Relaxed structures from a DFT study of interstitial Se inside the layer in free-standing monolayer WSe2 (2H) under 2% biaxial compression

They can include metastable forms and reference structures, such as a clean host or a free molecule. Learned potentials proposed many of the starting structures, and made any amorphous part.

A slab (Se73W36, charge -1, net moment 1 μB), relaxed in rev-vdW-DF2:
109
Lattice="19.4298 0 0 -9.7149 16.8267 0 0 0 19" pbc="T T F"
Se 0.575 1.772 7.252
Se 15.617 1.774 7.253
Se 8.096 15.682 7.564
Se -7.901 15.753 7.613
Se 4.663 15.754 7.613
Se 6.43 12.997 7.739
Se 9.762 12.997 7.739
Se 3.34 1.893 7.812
Se 12.852 1.893 7.813
Se 8.096 10.238 7.844
Se -6.408 13.018 7.814
Se 3.17 13.019 7.814
Se -4.777 15.872 7.816
Se 1.539 15.872 7.816
Se 6.505 1.874 7.867
Se 9.687 1.874 7.867
Se -1.619 4.71 7.948
Se 4.857 4.692 7.9
Se 8.096 4.679 7.907
Se 11.334 4.692 7.9
Se 1.579 4.766 7.914
Se 14.612 4.766 7.914
Se 3.226 7.488 7.909
Se 6.472 7.465 7.895
Se 9.719 7.465 7.895
Se 12.965 7.488 7.909
Se 4.834 10.24 7.859
Se 11.358 10.24 7.859
Se -4.828 10.263 7.891
Se -1.619 10.263 7.927
Se 1.59 10.263 7.891
Se -3.212 13.059 7.871
Se -0.026 13.059 7.871
Se -1.619 15.879 7.867
Se -3.226 7.485 7.981
Se -0.012 7.485 7.982
Se 17.811 1.444 8.536
W -9.479 16.756 9.22
W 6.241 16.757 9.22
W 8.096 13.948 9.375
W -8.067 13.996 9.443
W 4.829 13.997 9.443
W 1.636 2.805 9.477
W 14.556 2.806 9.478
W 6.468 11.206 9.524
W 9.724 11.206 9.524
W -4.842 14.015 9.541
W 1.604 14.015 9.541
W -6.453 16.79 9.458
W 3.215 16.791 9.458
W 6.492 0.001 9.569
W 9.7 0.001 9.569
W 4.9 2.797 9.582
W 8.096 2.798 9.6
W 11.292 2.797 9.583
W 3.242 5.628 9.612
W 6.476 5.61 9.611
W 9.715 5.61 9.611
W 12.949 5.628 9.612
W 1.639 8.444 9.635
W 4.859 8.409 9.602
W 8.096 8.407 9.588
W 11.332 8.409 9.602
W 14.552 8.444 9.635
W -6.467 11.203 9.567
W -3.238 11.225 9.613
W -0.001 11.225 9.613
W 3.228 11.203 9.567
W -1.619 14.019 9.583
W -3.197 5.638 9.717
W -0.042 5.638 9.718
W -1.619 8.445 9.678
W -1.617 3.287 9.949
Se 8.096 15.975 10.872
Se 0.063 1.79 11.138
Se 16.13 1.793 11.138
Se -8.117 15.88 11.132
Se 4.879 15.881 11.132
Se 3.221 1.84 11.195
Se 12.971 1.84 11.196
Se 8.096 10.314 11.249
Se -6.502 13.108 11.222
Se 3.264 13.108 11.222
Se 6.497 13.136 11.154
Se 9.695 13.136 11.154
Se -4.883 15.896 11.234
Se 1.645 15.896 11.234
Se 6.478 1.853 11.301
Se 9.713 1.853 11.302
Se 1.648 4.614 11.296
Se 14.543 4.615 11.296
Se 4.856 4.657 11.307
Se 8.096 4.668 11.313
Se 11.335 4.658 11.307
Se 3.256 7.484 11.33
Se 6.483 7.486 11.31
Se 9.708 7.487 11.31
Se 12.935 7.485 11.33
Se -4.877 10.323 11.322
Se -1.619 10.333 11.349
Se 1.639 10.323 11.322
Se 4.874 10.308 11.273
Se 11.318 10.308 11.273
Se -3.252 13.114 11.291
Se 0.014 13.114 11.291
Se -1.619 15.892 11.285
Se -3.279 7.55 11.374
Se 0.04 7.55 11.374
Se -1.62 4.963 11.748

A slab (Se73W36, charge -2, net moment 2 μB), relaxed in rev-vdW-DF2:
109
Lattice="19.4298 0 0 -9.7149 16.8267 0 0 0 19" pbc="T T F"
Se 8.113 15.889 6.539
Se 0.019 1.86 9.02
Se 3.253 1.861 9.013
Se 6.485 1.866 9.021
Se 9.735 1.868 9.024
Se 12.971 1.861 9.01
Se 16.201 1.858 9.016
Se -1.604 4.664 9.021
Se 1.632 4.671 9.019
Se 4.871 4.673 9.021
Se 8.11 4.671 9.023
Se 11.351 4.671 9.022
Se 14.589 4.67 9.019
Se -3.229 7.474 9.019
Se 0.019 7.476 9.022
Se 3.255 7.471 9.008
Se 6.485 7.476 9.021
Se 9.733 7.478 9.026
Se 12.97 7.471 9.012
Se -4.844 10.284 9.018
Se -1.605 10.28 9.02
Se 1.636 10.281 9.02
Se 4.873 10.285 9.018
Se 8.111 10.283 9.022
Se 11.348 10.286 9.018
Se -6.468 13.085 9.009
Se -3.231 13.084 9.019
Se 0.02 13.086 9.025
Se 3.262 13.085 9.012
Se 6.494 13.089 9.015
Se 9.726 13.09 9.017
Se -8.088 15.894 9.015
Se -4.847 15.891 9.019
Se -1.604 15.89 9.023
Se 1.638 15.891 9.019
Se 4.879 15.896 9.015
Se 8.11 15.889 8.995
W 3.254 0 10.728
W 12.967 0.004 10.728
W -1.608 2.795 10.726
W 1.649 2.801 10.728
W 4.862 2.797 10.729
W 8.106 2.801 10.728
W 11.367 2.795 10.729
W 14.574 2.797 10.728
W -3.221 5.605 10.726
W 0.013 5.605 10.726
W 3.25 5.613 10.728
W 6.492 5.606 10.728
W 9.728 5.604 10.728
W 12.971 5.609 10.728
W -4.852 8.406 10.726
W -1.609 8.41 10.726
W 1.652 8.405 10.726
W 4.858 8.407 10.727
W 8.106 8.412 10.728
W 11.365 8.411 10.727
W -6.463 11.223 10.726
W -3.222 11.214 10.726
W 0.013 11.212 10.726
W 3.254 11.22 10.726
W 6.493 11.214 10.728
W 9.729 11.214 10.727
W -8.074 14.019 10.726
W -4.856 14.014 10.726
W -1.61 14.019 10.726
W 1.65 14.017 10.726
W 4.869 14.02 10.726
W 8.108 14.038 10.73
W -3.224 16.823 10.728
W 0.016 16.822 10.728
W 6.509 16.813 10.73
W 9.712 16.811 10.73
Se 0.018 1.863 12.43
Se 3.253 1.862 12.442
Se 6.485 1.866 12.435
Se 9.735 1.867 12.432
Se 12.971 1.862 12.446
Se 16.202 1.861 12.434
Se -1.604 4.666 12.43
Se 1.632 4.674 12.435
Se 4.871 4.675 12.435
Se 8.11 4.671 12.433
Se 11.351 4.672 12.434
Se 14.589 4.673 12.436
Se -3.229 7.475 12.433
Se 0.019 7.477 12.43
Se 3.254 7.472 12.446
Se 6.484 7.476 12.434
Se 9.734 7.478 12.429
Se 12.971 7.472 12.442
Se -4.844 10.284 12.433
Se -1.605 10.279 12.431
Se 1.635 10.281 12.432
Se 4.871 10.285 12.435
Se 8.111 10.282 12.432
Se 11.35 10.285 12.435
Se -6.466 13.084 12.442
Se -3.231 13.083 12.433
Se 0.019 13.085 12.427
Se 3.26 13.083 12.44
Se 6.49 13.087 12.434
Se 9.73 13.088 12.432
Se -8.085 15.891 12.435
Se -4.845 15.889 12.435
Se -1.604 15.889 12.431
Se 1.636 15.89 12.435
Se 4.877 15.893 12.435
Se 8.11 15.888 12.461
